Relaxed crystal structures

CoBeAs (Pnma), relaxed in r2SCAN:
{"group": "Pnma", "cell": {"a": 5.788, "b": 3.379, "c": 7.014}, "sites": [["Co", "4c", 0.1227, 0.25, 0.7467], ["Be", "4c", 0.0966, 0.25, 0.0845], ["As", "4c", 0.6796, 0.25, 0.0923]]}

CoAlSi (Pnma), relaxed in r2SCAN:
{"group": "Pnma", "cell": {"a": 5.962, "b": 3.853, "c": 6.52}, "sites": [["Al", "4c", 0.0011, 0.25, 0.6829], ["Co", "4c", 0.1607, 0.25, 0.0398], ["Si", "4c", 0.792, 0.25, 0.1339]]}
